Relaxed point defects in ScGa7N8 (Cm)

Each is one defect in a periodic cell, named by the atoms that it adds and removes. Nearby atoms may have rearranged, and its site needn't be the most stable one. Unless it was free, the lattice is the bulk crystal's, which may come from another functional.

Nb in place of one Ga atom (Ga27N32NbSc4, charge +2), loosely relaxed in r2SCAN:
64
Lattice="-5.2125 6.4452 5.5856 5.2125 6.4452 -5.5856 -5.2211 6.4452 -5.5887" pbc="T T T"
Ga 0.022 11.194 -8.403
Ga -2.626 9.658 -7.476
N -0.688 9.657 -7.524
N -0.619 12.845 -7.424
Ga -2.634 12.862 -7.43
Ga -2.701 16.134 -7.446
Ga 0.025 6.45 -5.564
N 2.017 6.442 -5.582
Ga -5.177 9.728 -5.622
N -3.208 9.665 -5.58
Sc -0.001 9.673 -5.599
N 2.075 9.67 -5.591
N -3.156 12.888 -5.581
Ga -5.194 16.106 -5.559
N -3.202 16.118 -5.567
Ga -2.553 8.042 -4.695
Ga 2.557 8.067 -4.653
N -0.627 7.999 -4.599
N -5.866 8.139 -4.629
N -5.854 11.208 -4.599
Ga -2.583 11.291 -4.635
N -0.644 11.337 -4.606
Ga -2.585 14.488 -4.632
N -5.859 14.573 -4.603
N -5.852 17.671 -4.618
N -3.242 4.819 -2.779
N 1.972 4.837 -2.786
Ga 0.011 4.856 -2.792
Ga 0.013 8.041 -2.787
N 1.999 8.043 -2.777
Nb -5.228 8.054 -2.779
N -3.235 8.074 -2.785
Ga -5.183 11.336 -2.807
N -3.238 11.265 -2.781
Ga 0.014 11.294 -2.799
Ga -5.202 14.519 -2.793
N -3.242 14.516 -2.789
N -0.68 12.891 -1.967
Ga -2.558 3.211 -1.864
N -0.593 3.224 -1.868
N -0.668 6.454 -1.936
N -5.902 9.693 -1.944
N -0.577 9.665 -1.854
Ga -7.778 12.897 -1.867
Ga -2.618 12.902 -1.887
Ga -2.591 6.395 -1.846
Ga -2.525 9.721 -1.824
N -5.812 12.899 -1.846
Sc -0.004 12.865 -0.06
N -3.201 6.443 0.014
Sc -0.008 6.457 0.007
Sc -5.218 9.703 0.046
N -3.154 9.67 0.002
N -8.375 12.89 -0.007
Ga -5.174 6.435 0.086
Ga -2.578 4.816 0.958
N -5.85 8.004 0.966
Ga -2.578 8.073 0.959
Ga -7.801 11.3 0.956
Ga -2.578 11.27 0.956
N -5.861 11.367 0.991
N -3.235 4.852 2.802
Ga -5.194 8.044 2.786
N -3.239 8.041 2.8

Nb in place of one Ga atom (Ga27N32NbSc4, atomic moments summing to 1.7 μB), loosely relaxed in r2SCAN:
64
Lattice="-5.2125 6.4452 5.5856 5.2125 6.4452 -5.5856 -5.2211 6.4452 -5.5887" pbc="T T T"
Ga 0.017 11.269 -8.375
Ga -2.61 9.698 -7.51
N -0.67 9.67 -7.525
Ga -2.641 16.113 -7.461
Ga -2.575 12.894 -7.443
N -0.612 12.875 -7.427
N -3.269 9.84 -5.665
Ga 0.014 6.433 -5.572
N 2.021 6.463 -5.575
Sc -0.014 9.632 -5.582
N 2.076 9.651 -5.592
Sc -5.219 12.899 -5.584
N -3.151 12.923 -5.588
Ga -5.193 16.113 -5.554
N -3.211 16.082 -5.576
N -0.69 7.959 -4.608
N -5.777 8.142 -4.593
Nb -2.84 8.064 -4.637
Ga 2.677 8.069 -4.634
N -5.879 11.236 -4.6
N -0.635 11.328 -4.609
Ga -2.572 11.351 -4.632
Ga -2.571 14.491 -4.629
N -5.862 14.569 -4.604
N -5.851 17.661 -4.599
N -3.231 4.827 -2.784
Ga 0.019 4.851 -2.794
N 1.976 4.869 -2.798
Ga -0.001 8.036 -2.796
N 1.98 8.044 -2.801
Ga -5.197 11.254 -2.796
N -3.233 11.268 -2.78
Ga 0.01 11.296 -2.79
Ga -5.197 14.52 -2.796
N -3.239 14.518 -2.789
Ga -5.241 8.072 -2.729
N -3.286 8.083 -2.589
Ga -2.568 3.218 -1.864
N -0.606 3.224 -1.877
N -0.669 6.439 -1.931
N -5.916 9.687 -1.928
Ga -7.745 12.854 -1.922
N -5.785 12.887 -1.876
Ga -2.621 12.902 -1.875
N -0.683 12.889 -1.948
Ga -2.609 6.423 -1.825
Ga -2.537 9.703 -1.803
N -0.579 9.671 -1.845
N -8.336 12.725 -0.102
Ga -0.02 3.276 -0.01
Ga -5.193 6.432 0.028
N -3.21 6.435 0.039
Sc -5.2 9.655 -0.008
N -3.135 9.689 0.033
Sc -10.401 12.87 -0.024
Ga -2.595 4.807 0.952
N -5.841 7.985 0.983
Ga -2.581 8.072 0.959
Ga -7.768 11.228 0.951
N -5.828 11.322 0.979
Ga -2.57 11.291 0.956
N -3.248 4.826 2.782
Ga -5.194 8.036 2.801
N -3.228 8.043 2.813

Nb in place of one Ga atom (Ga27N32NbSc4, charge +1, atomic moments summing to 0.9 μB), loosely relaxed in r2SCAN:
64
Lattice="-5.2125 6.4452 5.5856 5.2125 6.4452 -5.5856 -5.2211 6.4452 -5.5887" pbc="T T T"
Ga 0.024 11.195 -8.391
N -0.683 9.644 -7.53
Ga -2.622 9.658 -7.474
N -0.614 12.771 -7.367
Ga -2.61 12.851 -7.421
Ga -2.689 16.145 -7.443
N 2.01 6.442 -5.584
Ga 0.022 6.453 -5.572
Ga -5.175 9.722 -5.623
N -3.196 9.667 -5.583
Sc -0.015 9.677 -5.597
N 2.057 9.682 -5.597
N -3.159 12.888 -5.575
Ga -5.2 16.116 -5.557
N -3.215 16.118 -5.562
Ga -2.563 8.037 -4.658
Ga 2.579 8.075 -4.665
N -5.887 8.172 -4.684
N -0.619 7.998 -4.599
N -5.85 11.223 -4.607
Ga -2.585 11.288 -4.629
N -0.647 11.332 -4.58
Ga -2.583 14.491 -4.635
N -5.86 14.577 -4.604
N -5.851 17.681 -4.613
N -3.235 4.815 -2.784
N 1.975 4.836 -2.789
Ga 0.014 4.855 -2.804
Nb -5.294 8.029 -2.761
Ga 0.029 8.039 -2.789
N 2.02 8.037 -2.776
N -3.204 8.056 -2.786
Ga -5.189 11.322 -2.801
N -3.236 11.26 -2.777
Ga 0.009 11.295 -2.78
Ga -5.197 14.514 -2.797
N -3.236 14.512 -2.788
N -0.679 12.9 -1.957
Ga -2.556 3.215 -1.863
N -0.593 3.234 -1.881
Ga -2.592 6.412 -1.86
N -0.659 6.449 -1.943
N -5.948 9.749 -1.935
Ga -7.778 12.899 -1.868
N -5.812 12.909 -1.854
Ga -2.618 12.892 -1.884
Ga -2.538 9.677 -1.843
N -0.571 9.659 -1.85
N -3.193 6.443 0.017
Sc -0.009 6.461 0.001
Sc -5.213 9.702 0.013
N -3.146 9.672 0.001
N -8.369 12.892 -0.011
Ga -5.172 6.422 0.093
Ga -2.574 4.817 0.958
N -5.847 8.006 0.962
Ga -2.579 8.073 0.957
Ga -7.799 11.299 0.951
Ga -2.577 11.273 0.951
N -5.857 11.364 0.977
N -3.246 4.861 2.799
N -3.241 8.043 2.799
Ga -5.198 8.05 2.783
Sc -5.215 6.449 5.543

Nb in place of one Ga atom (Ga27N32NbSc4, charge -2, atomic moments summing to 1.6 μB), loosely relaxed in r2SCAN:
64
Lattice="-5.2125 6.4452 5.5856 5.2125 6.4452 -5.5856 -5.2211 6.4452 -5.5887" pbc="T T T"
Ga 0.033 11.226 -8.454
N -0.67 9.645 -7.572
Ga -2.61 9.684 -7.488
Ga -2.696 12.842 -7.423
N -0.798 12.552 -7.264
N -3.108 6.461 -5.602
N 2.009 6.459 -5.568
Ga -5.177 9.712 -5.568
N -3.168 9.71 -5.596
N 2.025 9.706 -5.594
Sc -0.04 9.755 -5.62
N -3.22 12.906 -5.551
Ga -5.189 16.103 -5.602
N -3.207 16.107 -5.587
Sc -5.186 6.496 -5.41
N -0.589 8.024 -4.669
Ga -2.546 8.07 -4.657
N -5.902 8.242 -4.66
N -5.887 17.602 -4.661
Ga 2.628 8.107 -4.649
N -5.839 11.259 -4.621
Ga -2.567 11.33 -4.615
Ga -2.595 14.496 -4.613
N -5.849 14.575 -4.614
N -0.625 11.405 -4.54
Ga -0.029 4.826 -2.862
N -3.206 4.787 -2.816
N 1.923 4.823 -2.815
Ga -0.009 8.05 -2.833
N 1.965 8.044 -2.786
N -3.125 8.127 -2.836
Ga -5.193 11.289 -2.803
N -3.223 11.299 -2.77
Ga -5.191 14.508 -2.801
N -3.238 14.514 -2.76
Ga 0.019 11.338 -2.736
Nb -5.268 7.709 -2.576
N -0.694 6.438 -2.006
N -5.938 9.762 -2.01
Ga -2.546 3.223 -1.85
Ga -2.671 6.47 -1.912
Ga -7.832 9.687 -1.893
Ga -2.542 9.679 -1.873
N -0.567 9.67 -1.873
Ga -7.766 12.9 -1.867
N -5.804 12.914 -1.876
N -0.59 3.254 -1.845
Ga -2.58 12.904 -1.847
N -0.64 12.91 -1.823
Sc -0.059 6.467 -0.051
Sc -5.203 9.526 -0.131
N -3.145 6.439 0.037
N -3.13 9.672 -0.018
Ga -5.185 12.881 -0.01
Ga -5.158 6.526 0.073
Ga -7.757 11.287 0.917
N -5.824 11.299 0.894
Ga -2.596 11.266 0.935
Ga -2.559 4.822 0.969
Ga -2.572 8.086 0.951
N -5.891 8.005 1.1
N -3.244 4.867 2.806
N -3.234 8.055 2.806
Ga -5.202 8.051 2.873

Nb in place of one Ga atom (Ga27N32NbSc4, charge -1, atomic moments summing to 0.9 μB), loosely relaxed in r2SCAN:
64
Lattice="-5.2125 6.4452 5.5856 5.2125 6.4452 -5.5856 -5.2211 6.4452 -5.5887" pbc="T T T"
Ga 0.029 11.208 -8.447
Ga -2.619 9.672 -7.471
N -0.679 9.656 -7.547
Ga -2.658 16.153 -7.483
Ga -2.631 12.85 -7.423
N -0.679 12.649 -7.309
N 2.004 6.462 -5.562
N -3.189 9.688 -5.573
Sc -0.047 9.726 -5.599
N 2.011 9.718 -5.604
Ga -5.197 9.752 -5.591
N -3.166 12.9 -5.563
Ga -5.196 16.114 -5.593
N -3.21 16.113 -5.583
Sc -5.217 6.528 -5.418
Ga -2.561 8.036 -4.652
Ga 2.594 8.122 -4.653
N -5.877 17.626 -4.653
N -0.609 8.008 -4.632
N -5.94 8.301 -4.65
N -5.854 11.303 -4.644
Ga -2.58 11.313 -4.608
Ga -2.584 14.502 -4.618
N -5.859 14.583 -4.609
N -0.644 11.38 -4.543
Ga 0.004 4.826 -2.861
N -3.215 4.802 -2.802
N 1.96 4.832 -2.795
N -3.124 8.041 -2.779
Ga 0.02 8.049 -2.817
N 1.992 8.038 -2.774
Ga -5.212 11.332 -2.827
N -3.239 11.276 -2.764
Ga -5.2 14.52 -2.797
N -3.243 14.513 -2.77
Ga -0.001 11.341 -2.733
Nb -5.211 7.842 -2.644
N -5.977 9.792 -2.056
N -0.642 6.435 -1.99
Ga -2.555 3.22 -1.853
N -0.596 3.257 -1.865
Ga -2.567 6.399 -1.865
N -0.578 9.662 -1.872
Ga -7.781 12.905 -1.864
N -5.815 12.928 -1.864
Ga -2.55 9.669 -1.841
Ga -2.597 12.901 -1.847
N -0.659 12.921 -1.837
Sc -5.224 9.565 -0.147
N -3.182 6.453 0.016
Sc -0.005 6.497 -0.041
N -3.146 9.68 0.001
N -8.347 12.896 -0.016
Ga -5.19 12.885 -0.002
Ga -5.177 6.491 0.105
Ga -7.77 11.292 0.925
N -5.832 11.309 0.906
Ga -2.59 11.271 0.943
Ga -2.577 4.836 0.959
Ga -2.582 8.089 0.956
N -5.873 8.013 1.062
N -3.265 4.886 2.793
N -3.24 8.055 2.806
Ga -5.205 8.054 2.853

Nb in place of one Ga atom (Ga27N32NbSc4, charge +2), relaxed in HSE06:
64
Lattice="-5.2125 6.4452 5.5856 5.2125 6.4452 -5.5856 -5.2211 6.4452 -5.5887" pbc="T T T"
Ga 0.003 11.268 -8.377
Ga -2.606 9.681 -7.53
N -0.675 9.672 -7.514
Ga -2.627 16.119 -7.461
Ga -2.566 12.888 -7.445
N -0.599 12.886 -7.437
N -3.14 6.446 -5.584
N 2.011 6.453 -5.575
N -3.203 9.689 -5.586
Sc 0.028 9.684 -5.605
N 2.089 9.659 -5.583
Sc -5.224 12.894 -5.583
N -3.154 12.9 -5.594
Ga -5.204 16.106 -5.553
N -3.214 16.113 -5.579
N -0.702 7.984 -4.599
N -5.807 8.1 -4.615
Nb -2.644 8.059 -4.619
Ga 2.647 8.064 -4.634
N -5.857 11.216 -4.603
N -0.632 11.333 -4.617
Ga -2.563 11.359 -4.613
Ga -2.585 14.491 -4.633
N -5.862 14.565 -4.602
N -5.865 17.653 -4.601
N -3.244 4.82 -2.777
Ga 0.013 4.855 -2.789
N 1.971 4.853 -2.783
N 1.982 8.048 -2.795
Ga -5.276 8.066 -2.763
Ga -5.203 11.255 -2.794
N -3.24 11.268 -2.784
Ga 0.012 11.298 -2.797
Ga -5.2 14.525 -2.797
N -3.244 14.517 -2.788
Ga 0.034 8.046 -2.733
N -3.245 8.068 -2.747
N -0.685 12.887 -1.954
Ga -2.559 3.21 -1.864
N -0.591 3.225 -1.864
N -0.676 6.451 -1.939
N -5.895 9.672 -1.935
N -0.59 9.673 -1.853
Ga -7.758 12.885 -1.934
N -5.81 12.892 -1.858
Ga -2.627 12.904 -1.886
Ga -2.607 6.392 -1.823
Ga -2.541 9.727 -1.808
Ga -0.051 3.239 0.004
N -3.208 6.441 0.023
Ga -5.196 6.452 0.024
Sc -5.223 9.663 0
N -3.153 9.672 0.008
Ga -5.17 12.847 -0.01
Sc -0.049 12.852 -0.03
Ga -2.581 8.071 0.95
Ga -2.581 4.818 0.959
N -5.854 7.992 0.98
Ga -7.786 11.227 0.982
Ga -2.588 11.268 0.96
N -5.858 11.355 0.98
N -3.24 4.847 2.806
Ga -5.207 8.039 2.791
N -3.239 8.046 2.806

Nb in place of one Ga atom (Ga27N32NbSc4, charge +1, atomic moments summing to 0.9 μB), relaxed in HSE06:
64
Lattice="-5.2125 6.4452 5.5856 5.2125 6.4452 -5.5856 -5.2211 6.4452 -5.5887" pbc="T T T"
Ga 0.012 11.266 -8.378
Ga -2.605 9.693 -7.526
N -0.669 9.67 -7.52
Ga -2.636 16.112 -7.458
Ga -2.571 12.892 -7.446
N -0.608 12.876 -7.43
Ga 0.024 6.44 -5.583
N 2.022 6.457 -5.577
Sc 0.03 9.671 -5.602
N 2.099 9.654 -5.582
N -3.204 9.772 -5.626
N -3.153 12.914 -5.591
Ga -5.202 16.104 -5.556
N -3.214 16.098 -5.575
N -0.699 7.997 -4.621
N -5.77 8.112 -4.604
Nb -2.733 8.093 -4.644
Ga 2.668 8.064 -4.632
N -5.857 11.224 -4.604
N -0.629 11.333 -4.615
Ga -2.563 11.363 -4.619
Ga -2.581 14.494 -4.631
N -5.863 14.563 -4.601
N -5.862 17.65 -4.6
N -3.234 4.816 -2.774
Ga 0.016 4.857 -2.794
N 1.975 4.861 -2.794
Ga 0.01 8.048 -2.787
N 1.983 8.046 -2.802
Ga -5.206 11.255 -2.792
N -3.24 11.259 -2.781
Ga 0.009 11.292 -2.797
Ga -5.204 14.518 -2.794
N -3.243 14.513 -2.785
N -3.278 8.049 -2.685
Ga -5.255 8.066 -2.737
N -0.685 12.886 -1.961
Ga -2.558 3.211 -1.863
N -0.59 3.226 -1.866
N -0.669 6.452 -1.942
N -5.907 9.677 -1.93
N -0.592 9.667 -1.853
Ga -7.771 12.869 -1.894
N -5.812 12.887 -1.86
Ga -2.626 12.896 -1.883
Ga -2.607 6.409 -1.827
Ga -2.55 9.692 -1.814
Ga -0.026 3.254 -0.001
Ga -5.193 6.446 0.027
N -3.205 6.434 0.034
Sc 0 6.454 -0.002
Sc -5.216 9.669 -0.001
N -3.148 9.672 0.018
N -8.378 12.809 -0.007
Sc -0.034 12.852 -0.035
Ga -2.58 4.815 0.964
N -5.848 7.994 0.98
Ga -2.583 8.065 0.96
Ga -7.78 11.235 0.968
Ga -2.583 11.274 0.954
N -5.841 11.352 0.978
N -3.243 4.838 2.804
Ga -5.2 8.039 2.793
N -3.235 8.043 2.819

Nb in place of one Ga atom (Ga27N32NbSc4, atomic moments summing to 1.7 μB), relaxed in HSE06:
64
Lattice="-5.2125 6.4452 5.5856 5.2125 6.4452 -5.5856 -5.2211 6.4452 -5.5887" pbc="T T T"
Ga 0.014 11.267 -8.374
Ga -2.616 9.701 -7.505
N -0.673 9.669 -7.522
Ga -2.638 16.112 -7.461
Ga -2.573 12.894 -7.443
N -0.611 12.876 -7.427
N -3.269 9.824 -5.659
Ga 0.02 6.44 -5.569
N 2.03 6.458 -5.578
Sc -0.009 9.637 -5.583
N 2.08 9.651 -5.592
Sc -5.219 12.898 -5.586
N -3.151 12.922 -5.587
Ga -5.195 16.11 -5.556
N -3.211 16.087 -5.576
N -0.665 7.965 -4.612
N -5.767 8.133 -4.597
Nb -2.81 8.077 -4.633
Ga 2.674 8.068 -4.635
N -5.876 11.234 -4.6
Ga -2.576 11.344 -4.636
N -0.638 11.329 -4.609
Ga -2.575 14.493 -4.63
N -5.861 14.566 -4.604
N -5.849 17.659 -4.6
N -3.234 4.829 -2.785
Ga 0.013 4.853 -2.796
N 1.974 4.87 -2.798
Ga 0.005 8.033 -2.804
N 1.987 8.044 -2.8
Ga -5.2 11.255 -2.795
N -3.233 11.262 -2.782
Ga 0.009 11.292 -2.793
Ga -5.203 14.518 -2.793
N -3.241 14.514 -2.788
Ga -5.237 8.073 -2.73
N -3.282 8.079 -2.609
Ga -2.569 3.219 -1.867
N -0.608 3.224 -1.877
N -0.671 6.442 -1.931
N -5.912 9.685 -1.925
Ga -7.754 12.855 -1.908
N -5.791 12.885 -1.869
Ga -2.619 12.896 -1.879
N -0.679 12.888 -1.95
Ga -2.614 6.426 -1.826
Ga -2.54 9.693 -1.804
N -0.581 9.665 -1.849
N -8.355 12.752 -0.086
Ga -0.018 3.274 -0.011
Ga -5.195 6.435 0.03
N -3.21 6.434 0.04
Sc -5.201 9.661 -0.005
N -3.135 9.687 0.034
Sc 0.018 12.866 -0.022
Ga -7.777 11.241 0.946
Ga -2.593 4.807 0.954
N -5.842 7.99 0.981
Ga -2.582 8.07 0.964
N -5.836 11.329 0.976
Ga -2.57 11.287 0.958
N -3.246 4.825 2.784
Ga -5.197 8.037 2.799
N -3.23 8.044 2.817
